Relaxed structures: I4/m Zr5Te4(100) on Fd-3m YIr2(110)

2 cells of Zr5Te4(100) on 2 of YIr2(110), with [001] along [001]; the film is strained by −1.7% and −2.9% in the plane and +2.4% along its normal. The learned potential PET-MAD placed the film on the substrate, for up to three pairs of terminations. DFT then relaxed up to 6 Å on each side of the interface, with the rest of the substrate held and the rest of the film rigid, and the same atoms of each slab alone.

The strained slab of I4/m Zr5Te4(100) alone (24 Te and 30 Zr atoms), relaxed in r2SCAN+rVV10:
54
Lattice="0 7.5136 0 -10.6258 0 0 0 0 30.24" pbc="T T F"
Te -3.188 2.837 6.54
Te -3.178 6.594 6.542
Zr -5.078 0.955 7.66
Zr -5.078 4.721 7.66
Zr -1.841 0.963 8.314
Zr -1.841 4.711 8.314
Te -6.857 2.838 8.981
Te -6.859 6.595 8.985
Zr -3.777 2.838 9.618
Zr -3.776 6.595 9.618
Te -0.685 2.836 10.173
Te -0.686 6.593 10.169
Zr -5.899 0.963 11.018
Zr -5.898 4.717 11.017
Zr -2.358 0.957 11.676
Zr -2.359 4.715 11.675
Te -8.571 0.949 12.065
Te -8.571 4.705 12.065
Te -4.382 2.845 12.662
Te -4.382 6.601 12.662
Zr -10.558 2.813 13.007
Zr -10.558 6.569 13.007
Zr -7.084 2.836 13.691
Zr -7.084 6.593 13.691
Te -1.548 0.941 14.545
Te -1.548 4.697 14.545
Zr -9.136 0.958 15.121
Zr -9.136 4.715 15.121
Te -6.091 0.964 15.695
Te -6.091 4.72 15.695
Zr -0.57 2.833 16.556
Zr -0.57 6.59 16.556
Zr -7.711 2.852 17.232
Zr -7.711 6.609 17.232
Te -3.261 2.82 17.581
Te -3.261 6.577 17.581
Te -9.696 0.962 18.169
Te -9.696 4.719 18.169
Zr -5.276 0.945 18.544
Zr -5.276 4.702 18.544
Zr -1.749 0.946 19.243
Zr -1.749 4.702 19.243
Te -6.951 2.826 20.077
Te -6.951 6.583 20.077
Zr -3.848 2.825 20.609
Zr -3.848 6.582 20.609
Te -0.782 2.825 21.285
Te -0.782 6.582 21.285
Zr -5.774 0.947 21.93
Zr -5.774 4.703 21.93
Zr -2.575 0.948 22.575
Zr -2.575 4.704 22.575
Te -4.461 2.825 23.715
Te -4.461 6.582 23.715

The interface (40 Ir, 24 Te, 20 Y and 30 Zr atoms), relaxed in r2SCAN+rVV10:
114
Lattice="0 7.5136 0 -10.6258 0 0 0 0 44.8" pbc="T T F"
Ir -7.955 2.951 6.973
Ir -2.642 2.951 6.973
Y -10.623 3.569 7.941
Y -5.31 3.569 7.941
Y -7.966 5.704 8.055
Y -2.654 5.704 8.055
Ir -9.291 0.931 8.282
Ir -6.637 0.931 8.282
Ir -3.978 0.931 8.282
Ir -1.324 0.931 8.282
Ir -10.624 6.498 9.291
Ir -5.311 6.498 9.291
Ir -7.968 2.82 9.51
Ir -2.655 2.82 9.51
Ir -9.31 4.687 10.743
Ir -6.628 4.69 10.736
Ir -3.997 4.687 10.743
Ir -1.315 4.69 10.736
Y -5.315 1.883 10.784
Y -0.002 1.883 10.784
Y -7.971 7.486 10.786
Y -2.658 7.486 10.786
Ir -7.969 2.826 12.117
Ir -2.656 2.826 12.117
Ir -5.313 6.569 12.058
Ir 0 6.569 12.058
Ir -9.298 0.939 13.419
Ir -6.641 0.939 13.419
Ir -3.985 0.939 13.419
Ir -1.328 0.939 13.419
Y -5.313 3.757 13.419
Y 0 3.757 13.419
Y -7.969 5.635 13.419
Y -2.657 5.635 13.419
Ir -7.986 2.858 14.714
Ir -5.302 6.554 14.737
Ir -2.631 2.823 14.756
Ir -0.009 6.582 14.784
Y -7.976 0.022 16.021
Y -5.295 1.896 15.98
Y -2.65 0.028 16.086
Y -0.004 1.931 16.079
Ir -9.314 4.706 16.128
Ir -6.65 4.706 16.105
Ir -3.972 4.68 16.099
Ir -1.315 4.68 16.173
Ir -7.996 2.702 17.261
Ir -5.279 6.645 17.349
Ir -2.634 2.752 17.368
Ir -0.024 6.618 17.477
Ir -6.626 0.95 18.617
Y -5.316 3.747 18.634
Y -8.01 5.779 18.634
Y -2.643 5.758 18.721
Ir -9.329 0.946 18.785
Ir -4.014 0.953 18.768
Ir -1.282 0.924 18.862
Y -0.054 3.618 19.03
Ir -8.025 3.146 19.783
Ir -2.659 3.164 20.015
Te -5.354 6.292 20.693
Zr -2.567 0.825 21.105
Zr -7.823 0.869 21.175
Te -5.202 2.205 21.222
Zr -7.241 4.367 21.808
Zr -3.595 4.428 22.137
Te -8.97 6.385 23.073
Te -9.019 2.579 23.273
Zr -5.868 6.443 23.706
Zr -5.898 2.556 23.908
Te -2.825 6.465 24.11
Te -2.843 2.595 24.282
Zr -7.99 0.703 25.198
Zr -8.02 4.521 25.199
Zr -4.433 0.717 25.835
Zr -4.402 4.568 25.794
Te -0.06 0.759 26.207
Te -0.062 4.523 26.202
Te -6.48 2.622 26.8
Te -6.48 6.379 26.8
Zr -2.031 2.654 27.145
Zr -2.031 6.411 27.145
Zr -9.182 2.63 27.828
Zr -9.182 6.387 27.828
Te -3.646 0.769 28.682
Te -3.646 4.526 28.682
Zr -0.609 0.752 29.258
Zr -0.609 4.509 29.258
Te -8.19 0.746 29.832
Te -8.19 4.503 29.832
Zr -2.668 2.634 30.694
Zr -2.668 6.391 30.694
Zr -9.809 2.615 31.369
Zr -9.809 6.372 31.369
Te -5.359 2.647 31.718
Te -5.359 6.403 31.718
Te -1.168 0.748 32.307
Te -1.168 4.505 32.307
Zr -7.375 0.765 32.681
Zr -7.375 4.521 32.681
Zr -3.848 0.764 33.38
Zr -3.848 4.521 33.38
Te -9.05 2.64 34.214
Te -9.05 6.397 34.214
Zr -5.946 2.641 34.747
Zr -5.946 6.398 34.747
Te -2.88 2.642 35.423
Te -2.88 6.398 35.423
Zr -7.872 0.763 36.067
Zr -7.872 4.52 36.067
Zr -4.673 0.762 36.712
Zr -4.673 4.519 36.712
Te -6.56 2.642 37.852
Te -6.56 6.398 37.852
